Relaxed surfaces of MnCoO2 (R-3m)

Miller indices refer to the conventional cell with roughly a = 3.1 Å, c = 15.1 Å. A slab's termination, or an adsorbate's site, needn't be the most stable one. Unless it was free, the lattice is the bulk crystal's, which may come from another functional.

A (10-14) slab with O added as an adsorbate (8 Co, 8 Mn and 17 O atoms), relaxed in r2SCAN+U with the first 8 atoms held:
33
Lattice="-6.1819 0 0 -3.091 -6.1154 0 0 0 20.8678" pbc="T T F"
O -7.735 -4.554 5.899
O -4.644 -4.551 5.9
O -1.544 -1.566 5.95
Mn -6.189 -0.019 5.928
Mn -3.098 -0.018 5.93
Co -6.191 -3.064 5.964
Co -3.101 -3.065 5.963
O -4.634 -1.568 5.951
Mn -7.733 -4.575 8.099
Mn -4.641 -4.58 8.084
O -6.187 -3.005 8.082
O -3.094 -2.998 8.088
Co -4.641 -1.515 8.098
Co -1.549 -1.515 8.088
O -6.176 -0.029 8.107
O -3.104 -0.026 8.121
O -1.531 -1.471 10.235
Co -6.184 -6.095 10.27
Co -3.096 -6.084 10.254
O -7.75 -4.604 10.329
O -4.627 -4.591 10.251
Mn -6.185 -3.023 10.265
Mn -3.105 -3.027 10.283
O -4.666 -1.453 10.29
O -6.113 -6.045 12.326
O -3.429 -5.995 12.405
Co -4.742 -4.47 12.401
Mn -1.624 -1.559 12.434
Co -7.681 -4.509 12.472
O -3.114 -3.064 12.478
O -6.196 -3.022 12.476
Mn -4.559 -1.508 12.528
O -8.552 -6.001 13.464

A (10-14) slab with O added as an adsorbate (8 Co, 8 Mn and 17 O atoms, net moment 2 μB), relaxed in r2SCAN+U with the first 8 atoms held:
33
Lattice="-6.1819 0 0 -3.091 -6.1154 0 0 0 20.8678" pbc="T T F"
O -7.735 -4.554 5.899
O -4.644 -4.551 5.9
O -1.544 -1.566 5.95
Mn -6.189 -0.019 5.928
Mn -3.098 -0.018 5.93
Co -6.191 -3.064 5.964
Co -3.101 -3.065 5.963
O -4.634 -1.568 5.951
Mn -7.736 -4.584 8.097
Mn -4.637 -4.574 8.092
O -6.197 -2.999 8.083
O -3.083 -2.996 8.083
Co -4.644 -1.517 8.089
Co -1.549 -1.509 8.096
O -6.19 -0.027 8.107
O -3.09 -0.035 8.113
O -4.637 -4.611 10.247
O -4.653 -1.47 10.242
Co -6.195 -6.113 10.251
Co -3.109 -6.113 10.268
O -7.73 -4.621 10.286
Mn -6.194 -3.018 10.272
Mn -3.089 -3.005 10.261
O -1.547 -1.462 10.35
O -3.195 -6.075 12.367
Co -4.567 -4.579 12.351
Co -7.664 -4.452 12.381
O -5.995 -3.217 12.405
O -2.907 -2.95 12.396
O -3.131 -0.045 12.357
Mn -4.793 -1.518 12.465
Mn -1.753 -1.337 12.646
O -1.409 -1.574 14.207

A (10-14) slab with O added as an adsorbate (8 Co, 8 Mn and 17 O atoms, net moment 2 μB), relaxed in r2SCAN+U with the first 8 atoms held:
33
Lattice="-6.1819 0 0 -3.091 -6.1154 0 0 0 20.8678" pbc="T T F"
O -7.735 -4.554 5.899
O -4.644 -4.551 5.9
O -1.544 -1.566 5.95
Mn -6.189 -0.019 5.928
Mn -3.098 -0.018 5.93
Co -6.191 -3.064 5.964
Co -3.101 -3.065 5.963
O -4.634 -1.568 5.951
Mn -7.733 -4.585 8.09
Mn -4.639 -4.57 8.094
O -6.204 -2.994 8.084
O -3.079 -2.988 8.081
Co -4.639 -1.517 8.091
Co -1.551 -1.509 8.091
O -6.199 -0.04 8.114
O -3.075 -0.034 8.12
O -4.639 -1.462 10.226
Co -6.213 -6.1 10.275
Co -3.106 -6.098 10.268
O -7.766 -4.602 10.252
O -4.64 -4.59 10.255
Mn -6.182 -3.013 10.269
Mn -3.099 -3.019 10.282
O -1.542 -1.454 10.416
O -3.253 -6.105 12.36
O -6.338 -6.023 12.36
Co -4.696 -4.667 12.362
Co -7.673 -4.503 12.376
O -6.009 -3.126 12.396
O -2.874 -2.968 12.411
Mn -4.644 -1.504 12.474
Mn -1.548 -1.483 12.532
O -1.459 -1.388 14.251

A (10-14) slab with O2H added as an adsorbate (8 Co, 1 H, 8 Mn and 18 O atoms, net moment 1 μB), relaxed in r2SCAN+U with the first 8 atoms held:
35
Lattice="-6.1819 0 0 -3.091 -6.1154 0 0 0 20.8678" pbc="T T F"
O -7.735 -4.554 5.899
O -4.644 -4.551 5.9
O -1.544 -1.566 5.95
Mn -6.189 -0.019 5.928
Mn -3.098 -0.018 5.93
Co -6.191 -3.064 5.964
Co -3.101 -3.065 5.963
O -4.634 -1.568 5.951
Mn -7.731 -4.586 8.092
Mn -4.643 -4.573 8.098
O -6.198 -2.987 8.074
O -3.076 -2.994 8.091
Co -4.637 -1.514 8.095
Co -1.556 -1.506 8.087
O -3.083 -0.038 8.12
O -0.029 -0.038 8.117
O -7.703 -4.597 10.245
Mn -6.172 -3.019 10.247
O -4.642 -1.454 10.237
Co -9.246 -6.089 10.269
Co -6.184 -6.103 10.297
O -4.642 -4.607 10.264
Mn -3.114 -3.013 10.294
O -1.561 -1.463 10.424
O -9.146 -5.948 12.332
Co -4.617 -4.604 12.393
Co -7.801 -4.466 12.355
O -3.276 -3.087 12.445
O -6.399 -2.991 12.359
O -2.922 -0.026 12.413
Mn -1.493 -1.459 12.474
Mn -4.647 -1.476 12.58
O -1.27 -1.401 14.341
O -6.035 -1.442 14.644
H -5.917 -0.547 14.992

A (10-14) slab with OH added as an adsorbate (8 Co, 1 H, 8 Mn and 17 O atoms, net moment 1 μB), relaxed in r2SCAN+U with the first 8 atoms held:
34
Lattice="-6.1819 0 0 -3.091 -6.1154 0 0 0 20.8678" pbc="T T F"
O -7.735 -4.554 5.899
O -4.644 -4.551 5.9
O -1.544 -1.566 5.95
Mn -6.189 -0.019 5.928
Mn -3.098 -0.018 5.93
Co -6.191 -3.064 5.964
Co -3.101 -3.065 5.963
O -4.634 -1.568 5.951
Mn -7.734 -4.58 8.106
Mn -4.639 -4.58 8.087
O -6.192 -3.014 8.08
O -3.087 -3.013 8.087
Co -4.639 -1.518 8.089
Co -1.551 -1.514 8.087
O -6.18 -0.018 8.111
O -3.102 -0.014 8.11
O -4.638 -1.45 10.216
O -1.555 -1.47 10.221
Co -6.188 -6.095 10.261
Co -3.093 -6.095 10.267
O -4.636 -4.611 10.278
Mn -6.195 -3.029 10.255
Mn -3.089 -3.03 10.279
O -7.735 -4.592 10.416
O -6.166 -6.094 12.369
Co -4.634 -4.54 12.378
O -6.108 -2.977 12.397
O -3.175 -2.955 12.437
Mn -4.657 -1.463 12.428
Mn -1.558 -1.504 12.429
O -0.025 -0.015 12.371
Co -7.683 -4.592 12.586
O -7.629 -4.547 14.417
H -2.286 -4.304 14.823

A (10-14) slab with OH added as an adsorbate (8 Co, 1 H, 8 Mn and 17 O atoms, net moment 3 μB), relaxed in r2SCAN+U with the first 8 atoms held:
34
Lattice="-6.1819 0 0 -3.091 -6.1154 0 0 0 20.8678" pbc="T T F"
O -7.735 -4.554 5.899
O -4.644 -4.551 5.9
O -1.544 -1.566 5.95
Mn -6.189 -0.019 5.928
Mn -3.098 -0.018 5.93
Co -6.191 -3.064 5.964
Co -3.101 -3.065 5.963
O -4.634 -1.568 5.951
Mn -7.733 -4.575 8.099
Mn -4.642 -4.579 8.087
O -6.193 -3.01 8.085
O -3.084 -3.009 8.082
Co -4.643 -1.519 8.093
Co -1.547 -1.514 8.09
O -6.178 -0.017 8.107
O -3.108 -0.02 8.112
O -4.649 -1.463 10.241
O -1.542 -1.464 10.229
Co -6.177 -6.091 10.26
Co -3.086 -6.09 10.258
O -4.636 -4.6 10.26
Mn -6.185 -3.029 10.283
Mn -3.093 -3.027 10.267
O -7.724 -4.595 10.396
O -9.188 -6.006 12.342
O -6.135 -6.037 12.344
Co -4.626 -4.554 12.389
O -6.309 -3.12 12.443
O -3.156 -3.035 12.39
Mn -1.553 -1.508 12.421
Mn -4.613 -1.431 12.45
Co -7.734 -4.581 12.459
O -7.802 -4.685 14.256
H -7.122 -4.101 14.611

A (10-14) slab with OH added as an adsorbate (8 Co, 1 H, 8 Mn and 17 O atoms, net moment 1 μB), relaxed in r2SCAN+U with the first 8 atoms held:
34
Lattice="-6.1819 0 0 -3.091 -6.1154 0 0 0 20.8678" pbc="T T F"
O -7.735 -4.554 5.899
O -4.644 -4.551 5.9
O -1.544 -1.566 5.95
Mn -6.189 -0.019 5.928
Mn -3.098 -0.018 5.93
Co -6.191 -3.064 5.964
Co -3.101 -3.065 5.963
O -4.634 -1.568 5.951
Mn -7.727 -4.581 8.1
Mn -4.643 -4.583 8.081
O -6.197 -3.009 8.082
O -3.083 -3.018 8.105
Co -4.643 -1.515 8.09
Co -1.546 -1.514 8.091
O -6.17 -0.016 8.114
O -3.104 -0.02 8.103
O -4.668 -4.601 10.233
O -1.553 -1.473 10.212
O -4.621 -1.449 10.221
Co -6.192 -6.092 10.264
Co -3.128 -6.087 10.272
Mn -6.195 -3.026 10.283
Mn -3.131 -3.003 10.261
O -7.769 -4.574 10.435
O -6.283 -6.002 12.334
O -3.254 -6.079 12.361
Co -4.668 -4.548 12.381
O -2.969 -3.133 12.362
O -6.004 -2.974 12.393
Mn -1.53 -1.554 12.433
Co -7.748 -4.586 12.474
Mn -4.682 -1.385 12.464
O -7.674 -4.573 14.273
H -2.381 -4.459 14.629

A (10-14) slab with OH added as an adsorbate (8 Co, 1 H, 8 Mn and 17 O atoms, net moment 1 μB), relaxed in r2SCAN+U with the first 8 atoms held:
34
Lattice="-6.1819 0 0 -3.091 -6.1154 0 0 0 20.8678" pbc="T T F"
O -7.735 -4.554 5.899
O -4.644 -4.551 5.9
O -1.544 -1.566 5.95
Mn -6.189 -0.019 5.928
Mn -3.098 -0.018 5.93
Co -6.191 -3.064 5.964
Co -3.101 -3.065 5.963
O -4.634 -1.568 5.951
Mn -7.734 -4.571 8.112
Mn -4.638 -4.578 8.089
O -6.19 -3.021 8.084
O -3.089 -3.018 8.087
Co -4.64 -1.521 8.095
Co -1.548 -1.523 8.072
O -6.174 -0.013 8.109
O -3.107 -0.011 8.108
Co -6.196 -6.111 10.237
O -4.643 -1.461 10.231
O -1.546 -1.497 10.163
Co -9.27 -6.112 10.254
O -4.639 -4.572 10.288
Mn -6.172 -3.006 10.283
Mn -3.107 -3.007 10.295
O -7.738 -4.613 10.45
O -2.849 -0.106 12.275
O -0.269 -0.115 12.32
Co -4.638 -4.582 12.351
Mn -1.559 -1.517 12.361
O -6.257 -2.912 12.484
O -3.015 -2.918 12.497
Co -7.693 -4.438 12.579
Mn -4.64 -1.245 12.738
O -7.647 -5.668 14.117
H -8.422 -5.557 14.675

A (10-14) slab with O added as an adsorbate (8 Co, 8 Mn and 17 O atoms, net moment 2 μB), relaxed in r2SCAN+U with the first 8 atoms held:
33
Lattice="-6.1819 0 0 -3.091 -6.1154 0 0 0 20.8678" pbc="T T F"
O -7.735 -4.554 5.899
O -4.644 -4.551 5.9
O -1.544 -1.566 5.95
Mn -6.189 -0.019 5.928
Mn -3.098 -0.018 5.93
Co -6.191 -3.064 5.964
Co -3.101 -3.065 5.963
O -4.634 -1.568 5.951
Mn -7.732 -4.57 8.11
Mn -4.641 -4.58 8.091
O -6.192 -3.027 8.087
O -3.087 -3.027 8.086
Co -4.64 -1.522 8.091
Co -1.549 -1.527 8.07
O -6.17 -0.005 8.11
O -3.112 -0.005 8.11
O -1.551 -1.511 10.143
O -4.641 -1.454 10.207
Co -6.181 -0.007 10.247
Co -3.101 -0.006 10.248
O -4.641 -4.583 10.296
Mn -6.159 -3 10.293
Mn -3.123 -3.001 10.292
O -7.731 -4.607 10.512
O -2.824 -0.158 12.284
O -0.275 -0.157 12.28
Co -4.642 -4.618 12.376
Mn -1.551 -1.553 12.355
O -6.269 -2.936 12.482
O -3.014 -2.938 12.481
Co -7.734 -4.402 12.581
Mn -4.641 -1.127 12.821
O -7.734 -5.468 13.917

A (10-14) slab with O added as an adsorbate (8 Co, 8 Mn and 17 O atoms), relaxed in r2SCAN+U with the first 8 atoms held:
33
Lattice="-6.1819 0 0 -3.091 -6.1154 0 0 0 20.8678" pbc="T T F"
O -7.735 -4.554 5.899
O -4.644 -4.551 5.9
O -1.544 -1.566 5.95
Mn -6.189 -0.019 5.928
Mn -3.098 -0.018 5.93
Co -6.191 -3.064 5.964
Co -3.101 -3.065 5.963
O -4.634 -1.568 5.951
Mn -7.748 -4.59 8.091
Mn -4.632 -4.595 8.087
O -3.096 -3 8.057
Co -4.638 -1.519 8.087
Co -1.568 -1.513 8.1
O -6.183 -0.031 8.102
O -3.111 -0.029 8.105
O -6.187 -3.013 8.203
O -4.574 -4.629 10.208
O -7.569 -4.495 10.239
Mn -6.186 -3.036 10.236
O -4.803 -1.578 10.194
O -1.601 -1.468 10.204
Co -6.16 -6.069 10.268
Mn -3.075 -3.062 10.293
Co -0.012 -0.001 10.275
O -6.167 -3.037 12.123
O -6.123 -6.088 12.303
O -3.08 -6.076 12.33
Co -4.622 -4.597 12.375
O -3.209 -3.02 12.374
Mn -4.627 -1.452 12.448
Mn -1.579 -1.552 12.458
Co -7.722 -4.586 12.744
O -7.504 -4.246 14.357

A (10-14) slab with O2H added as an adsorbate (8 Co, 1 H, 8 Mn and 18 O atoms, net moment 1 μB), relaxed in r2SCAN+U with the first 8 atoms held:
35
Lattice="-6.1819 0 0 -3.091 -6.1154 0 0 0 20.8678" pbc="T T F"
O -7.735 -4.554 5.899
O -4.644 -4.551 5.9
O -1.544 -1.566 5.95
Mn -6.189 -0.019 5.928
Mn -3.098 -0.018 5.93
Co -6.191 -3.064 5.964
Co -3.101 -3.065 5.963
O -4.634 -1.568 5.951
Mn -7.731 -4.581 8.085
Mn -4.641 -4.575 8.106
O -6.179 -3.01 8.084
O -3.096 -3.011 8.082
Co -4.641 -1.518 8.087
Co -1.546 -1.522 8.097
O -3.083 -0.023 8.11
O -0.016 -0.02 8.111
O -4.642 -1.478 10.215
Co -6.172 -6.101 10.252
Co -3.096 -6.096 10.256
O -7.72 -4.603 10.258
Mn -6.183 -3.032 10.287
Mn -3.09 -3.029 10.273
O -1.547 -1.469 10.26
O -4.634 -4.584 10.375
O -6.182 -6.07 12.323
O -9.213 -6.042 12.335
Co -7.692 -4.56 12.377
O -3.151 -3.077 12.442
Mn -4.651 -1.484 12.385
Co -4.577 -4.617 12.549
O -6.221 -3.025 12.463
Mn -1.554 -1.476 12.519
O -4.719 -4.975 14.4
O -1.476 -0.27 14.642
H -2.203 -0.42 15.262

A (10-14) slab with O2H added as an adsorbate (8 Co, 1 H, 8 Mn and 18 O atoms, net moment 0.9 μB), relaxed in r2SCAN+U with the first 8 atoms held:
35
Lattice="-6.1819 0 0 -3.091 -6.1154 0 0 0 20.8678" pbc="T T F"
O -7.735 -4.554 5.899
O -4.644 -4.551 5.9
O -1.544 -1.566 5.95
Mn -6.189 -0.019 5.928
Mn -3.098 -0.018 5.93
Co -6.191 -3.064 5.964
Co -3.101 -3.065 5.963
O -4.634 -1.568 5.951
Mn -7.736 -4.581 8.091
Mn -4.637 -4.58 8.106
O -6.181 -3.015 8.094
O -3.098 -3.009 8.086
Co -4.639 -1.514 8.087
Co -1.55 -1.516 8.09
O -6.191 -0.02 8.11
O -3.09 -0.016 8.108
O -4.644 -1.468 10.214
O -1.546 -1.457 10.219
Co -6.185 -6.092 10.252
Co -3.095 -6.092 10.274
O -7.736 -4.604 10.29
Mn -6.184 -3.032 10.258
Mn -3.1 -3.033 10.281
O -4.638 -4.595 10.375
O -3.118 -0.001 12.338
O -9.249 -6.083 12.397
Co -7.697 -4.553 12.42
O -6.215 -2.972 12.378
O -3.059 -3.009 12.437
Mn -4.647 -1.489 12.41
Mn -1.556 -1.47 12.425
Co -4.646 -4.575 12.543
O -4.79 -4.702 14.441
O -6.147 -4.522 14.83
H -6.146 -4.943 15.703

A (10-14) slab with O2H added as an adsorbate (8 Co, 1 H, 8 Mn and 18 O atoms, net moment 3 μB), relaxed in r2SCAN+U with the first 8 atoms held:
35
Lattice="-6.1819 0 0 -3.091 -6.1154 0 0 0 20.8678" pbc="T T F"
O -7.735 -4.554 5.899
O -4.644 -4.551 5.9
O -1.544 -1.566 5.95
Mn -6.189 -0.019 5.928
Mn -3.098 -0.018 5.93
Co -6.191 -3.064 5.964
Co -3.101 -3.065 5.963
O -4.634 -1.568 5.951
Mn -7.737 -4.581 8.092
Mn -4.636 -4.58 8.098
O -6.178 -3.011 8.077
O -3.101 -3.005 8.086
Co -4.638 -1.51 8.092
Co -1.551 -1.517 8.091
O -6.193 -0.024 8.111
O -3.088 -0.017 8.109
Mn -6.185 -3.035 10.237
O -1.551 -1.465 10.243
O -4.637 -1.446 10.24
Co -6.183 -6.085 10.255
Co -3.099 -6.083 10.281
O -7.744 -4.604 10.284
Mn -3.099 -3.04 10.285
O -4.631 -4.597 10.365
O -6.122 -5.99 12.339
O -6.118 -3.083 12.344
O -3.169 -5.995 12.394
Co -7.702 -4.552 12.443
Co -4.692 -4.557 12.445
O -3.142 -3.075 12.426
Mn -4.644 -1.518 12.416
Mn -1.545 -1.467 12.421
O -4.783 -4.493 14.269
O -6.157 -4.513 14.704
H -6.217 -5.403 15.076

A (10-14) slab with O2H added as an adsorbate (8 Co, 1 H, 8 Mn and 18 O atoms, net moment 1 μB), relaxed in r2SCAN+U with the first 8 atoms held:
35
Lattice="-6.1819 0 0 -3.091 -6.1154 0 0 0 20.8678" pbc="T T F"
O -7.735 -4.554 5.899
O -4.644 -4.551 5.9
O -1.544 -1.566 5.95
Mn -6.189 -0.019 5.928
Mn -3.098 -0.018 5.93
Co -6.191 -3.064 5.964
Co -3.101 -3.065 5.963
O -4.634 -1.568 5.951
Mn -7.739 -4.581 8.102
Mn -4.636 -4.578 8.106
O -6.185 -3.025 8.08
O -3.094 -3.017 8.093
Co -4.645 -1.516 8.073
Co -1.549 -1.514 8.092
O -3.088 -0.005 8.11
O -0.016 -0.009 8.108
Co -6.192 -6.105 10.24
O -4.662 -1.458 10.152
O -1.55 -1.455 10.217
Co -3.084 -6.088 10.288
Mn -6.193 -3.027 10.251
Mn -3.089 -3.019 10.29
O -7.73 -4.57 10.37
O -4.62 -4.63 10.428
O -3.283 -0.211 12.287
O -3.256 -2.888 12.446
O -6.142 -2.812 12.364
Mn -4.675 -1.506 12.385
O -5.981 -0.051 12.435
Co -7.596 -4.652 12.506
Mn -1.558 -1.393 12.458
Co -4.6 -4.411 12.554
O -5.182 -4.88 14.28
O -6.627 -4.555 14.415
H -6.879 -5.241 15.046

A (10-14) slab with O2H added as an adsorbate (8 Co, 1 H, 8 Mn and 18 O atoms, net moment 1 μB), relaxed in r2SCAN+U with the first 8 atoms held:
35
Lattice="-6.1819 0 0 -3.091 -6.1154 0 0 0 20.8678" pbc="T T F"
O -7.735 -4.554 5.899
O -4.644 -4.551 5.9
O -1.544 -1.566 5.95
Mn -6.189 -0.019 5.928
Mn -3.098 -0.018 5.93
Co -6.191 -3.064 5.964
Co -3.101 -3.065 5.963
O -4.634 -1.568 5.951
O -6.194 -6.115 8.108
Mn -7.74 -4.579 8.103
Mn -4.637 -4.58 8.111
O -6.184 -3.017 8.075
O -3.095 -3.011 8.091
Co -4.639 -1.514 8.09
Co -1.553 -1.511 8.076
O -6.183 -0.01 8.113
Mn -6.188 -3.039 10.224
O -4.645 -1.48 10.23
O -1.559 -1.443 10.166
Co -3.1 -6.105 10.288
Mn -3.094 -3.044 10.292
Co -3.103 -0.003 10.251
O -7.732 -4.643 10.372
O -4.628 -4.582 10.384
O -6.371 -2.811 12.298
O -3.028 -0.197 12.34
O -2.883 -2.93 12.44
Mn -4.66 -1.576 12.441
Mn -1.561 -1.506 12.375
O -0.13 -0.093 12.429
Co -4.695 -4.748 12.541
Co -7.684 -4.503 12.51
O -5.207 -4.309 14.307
O -6.689 -4.403 14.396
H -6.779 -5.135 15.019

A (10-14) slab with O2H added as an adsorbate (8 Co, 1 H, 8 Mn and 18 O atoms, net moment 1 μB), relaxed in r2SCAN+U with the first 8 atoms held:
35
Lattice="-6.1819 0 0 -3.091 -6.1154 0 0 0 20.8678" pbc="T T F"
O -7.735 -4.554 5.899
O -4.644 -4.551 5.9
O -1.544 -1.566 5.95
Mn -6.189 -0.019 5.928
Mn -3.098 -0.018 5.93
Co -6.191 -3.064 5.964
Co -3.101 -3.065 5.963
O -4.634 -1.568 5.951
Mn -7.753 -4.595 8.087
Mn -4.621 -4.599 8.103
O -3.094 -3.001 8.059
Co -4.63 -1.518 8.088
Co -1.563 -1.515 8.088
O -6.185 -0.035 8.099
O -3.099 -0.025 8.098
O -6.183 -3.027 8.211
Co -6.188 -6.089 10.244
O -7.676 -4.547 10.234
Mn -6.194 -3.026 10.208
O -4.71 -1.52 10.182
O -1.518 -1.482 10.171
Co -3.094 -6.099 10.295
O -4.651 -4.56 10.258
Mn -3.096 -3.051 10.316
O -6.216 -2.989 12.052
O -3.136 -0.014 12.266
O -3.073 -6.075 12.374
O -3.031 -3.028 12.417
Mn -4.62 -1.532 12.435
Mn -1.57 -1.457 12.42
Co -7.731 -4.571 12.505
Co -4.689 -4.603 12.559
O -5.241 -4.221 14.345
O -6.728 -4.233 14.389
H -6.871 -4.89 15.081

A (10-14) slab with O2H added as an adsorbate (8 Co, 1 H, 8 Mn and 18 O atoms, net moment 1 μB), relaxed in r2SCAN+U with the first 8 atoms held:
35
Lattice="-6.1819 0 0 -3.091 -6.1154 0 0 0 20.8678" pbc="T T F"
O -7.735 -4.554 5.899
O -4.644 -4.551 5.9
O -1.544 -1.566 5.95
Mn -6.189 -0.019 5.928
Mn -3.098 -0.018 5.93
Co -6.191 -3.064 5.964
Co -3.101 -3.065 5.963
O -4.634 -1.568 5.951
Mn -7.733 -4.584 8.103
Mn -4.63 -4.583 8.106
O -6.176 -3.03 8.074
O -3.088 -3.026 8.095
Co -4.63 -1.517 8.086
Co -1.539 -1.517 8.074
O -6.178 -0.007 8.109
O -3.091 -0.003 8.107
O -1.51 -1.452 10.15
Mn -6.192 -3.036 10.232
O -4.609 -1.475 10.189
Co -3.071 0 10.246
Co -3.085 -6.097 10.291
Mn -3.092 -3.031 10.293
O -7.74 -4.632 10.401
O -4.642 -4.581 10.453
O -6.189 -2.827 12.329
O -2.885 -0.229 12.301
Mn -4.564 -1.518 12.415
Mn -1.43 -1.47 12.409
O -6.158 -0.089 12.425
Co -5.117 -4.579 12.49
Co -8.023 -4.54 12.536
O -2.817 -2.819 12.451
O -5.505 -4.532 14.29
O -6.986 -4.599 14.368
H -7.086 -5.432 14.847

A (10-14) slab with O2H added as an adsorbate (8 Co, 1 H, 8 Mn and 18 O atoms, net moment 1 μB), relaxed in r2SCAN+U with the first 8 atoms held:
35
Lattice="-6.1819 0 0 -3.091 -6.1154 0 0 0 20.8678" pbc="T T F"
O -7.735 -4.554 5.899
O -4.644 -4.551 5.9
O -1.544 -1.566 5.95
Mn -6.189 -0.019 5.928
Mn -3.098 -0.018 5.93
Co -6.191 -3.064 5.964
Co -3.101 -3.065 5.963
O -4.634 -1.568 5.951
Mn -7.741 -4.582 8.098
Mn -4.638 -4.585 8.11
O -6.186 -3.024 8.076
O -3.096 -3.021 8.093
Co -4.639 -1.516 8.091
Co -1.556 -1.512 8.074
O -6.182 -0.012 8.112
O -3.106 -0.003 8.108
Mn -6.195 -3.029 10.222
O -4.646 -1.479 10.216
O -1.565 -1.427 10.153
Co -6.199 -6.107 10.26
Co -3.1 -6.102 10.292
Mn -3.098 -3.038 10.293
O -7.736 -4.638 10.391
O -4.633 -4.573 10.403
O -6.386 -2.784 12.289
O -2.888 -2.914 12.441
Mn -1.573 -1.483 12.385
O -3.045 -0.175 12.357
O -0.141 -0.083 12.431
Co -4.663 -4.732 12.537
Co -7.653 -4.481 12.517
Mn -4.661 -1.575 12.455
O -5.188 -4.229 14.279
O -6.664 -4.382 14.394
H -6.706 -5.158 14.968

A (10-14) slab with O2H added as an adsorbate (8 Co, 1 H, 8 Mn and 18 O atoms, net moment 1 μB), relaxed in r2SCAN+U with the first 8 atoms held:
35
Lattice="-6.1819 0 0 -3.091 -6.1154 0 0 0 20.8678" pbc="T T F"
O -7.735 -4.554 5.899
O -4.644 -4.551 5.9
O -1.544 -1.566 5.95
Mn -6.189 -0.019 5.928
Mn -3.098 -0.018 5.93
Co -6.191 -3.064 5.964
Co -3.101 -3.065 5.963
O -4.634 -1.568 5.951
Mn -7.738 -4.593 8.096
Mn -4.636 -4.597 8.11
O -6.185 -3.033 8.082
O -3.095 -3.03 8.101
Co -4.636 -1.527 8.09
Co -1.554 -1.522 8.074
O -6.179 -0.026 8.101
O -3.102 -0.016 8.098
Mn -6.188 -3.047 10.216
O -4.64 -1.503 10.216
O -1.562 -1.449 10.153
Mn -3.091 -3.061 10.289
Co -6.184 -0.013 10.29
Co -3.105 -0.016 10.265
O -7.734 -4.662 10.385
O -4.633 -4.6 10.403
O -6.379 -2.796 12.283
O -2.879 -2.948 12.438
Mn -1.57 -1.505 12.385
O -3.053 -0.196 12.367
O -0.139 -0.113 12.431
Co -4.619 -4.75 12.53
Co -7.619 -4.501 12.509
Mn -4.656 -1.606 12.461
O -5.156 -4.205 14.253
O -6.624 -4.396 14.394
H -6.635 -5.21 14.912

A (10-14) slab with O2H added as an adsorbate (8 Co, 1 H, 8 Mn and 18 O atoms, net moment 1 μB), relaxed in r2SCAN+U with the first 8 atoms held:
35
Lattice="-6.1819 0 0 -3.091 -6.1154 0 0 0 20.8678" pbc="T T F"
O -7.735 -4.554 5.899
O -4.644 -4.551 5.9
O -1.544 -1.566 5.95
Mn -6.189 -0.019 5.928
Mn -3.098 -0.018 5.93
Co -6.191 -3.064 5.964
Co -3.101 -3.065 5.963
O -4.634 -1.568 5.951
Mn -7.748 -4.594 8.097
Mn -4.628 -4.595 8.09
O -3.09 -3.003 8.062
Co -4.635 -1.513 8.082
Co -1.568 -1.511 8.092
O -6.189 -0.032 8.1
O -3.115 -0.026 8.106
O -6.18 -3.013 8.199
O -4.561 -4.595 10.219
O -7.543 -4.493 10.249
Mn -6.173 -3.016 10.219
O -4.78 -1.542 10.183
O -1.591 -1.448 10.184
Co -6.152 -6.083 10.278
Mn -3.056 -3.028 10.298
Co -0.032 -0.014 10.293
O -6.151 -2.998 12.078
O -6.093 -6.073 12.335
Co -4.608 -4.577 12.349
O -9.229 -6.031 12.36
O -3.211 -3.014 12.387
Mn -4.613 -1.428 12.418
Co -7.713 -4.52 12.606
Mn -1.554 -1.525 12.605
O -7.297 -4.057 14.398
O -7.333 -2.578 14.537
H -1.762 -2.494 15.279

A (10-14) slab (8 Co, 8 Mn and 16 O atoms), relaxed in r2SCAN+U with the first 8 atoms held:
32
Lattice="-6.1819 0 0 -3.091 -6.1154 0 0 0 20.8678" pbc="T T F"
O -7.735 -4.554 5.899
O -4.644 -4.551 5.9
O -1.544 -1.566 5.95
Mn -6.189 -0.019 5.928
Mn -3.098 -0.018 5.93
Co -6.191 -3.064 5.964
Co -3.101 -3.065 5.963
O -4.634 -1.568 5.951
Mn -7.732 -4.591 8.088
Mn -4.64 -4.592 8.09
O -6.186 -3.013 8.096
O -3.094 -3.012 8.095
Co -4.639 -1.529 8.09
Co -1.549 -1.528 8.09
O -6.186 -0.041 8.103
O -3.095 -0.039 8.104
O -4.638 -1.485 10.249
O -1.548 -1.48 10.25
O -7.738 -4.629 10.278
O -4.644 -4.621 10.28
Mn -3.092 -3.052 10.281
Mn -6.186 -3.046 10.274
Co -6.183 -0.003 10.273
Co -3.096 -0.004 10.274
O -6.181 -6.084 12.435
O -3.087 -6.086 12.428
Co -7.697 -4.608 12.401
Co -4.622 -4.626 12.39
O -3.088 -3.089 12.444
Mn -4.637 -1.533 12.438
Mn -1.547 -1.534 12.441
O -6.185 -3.101 12.454
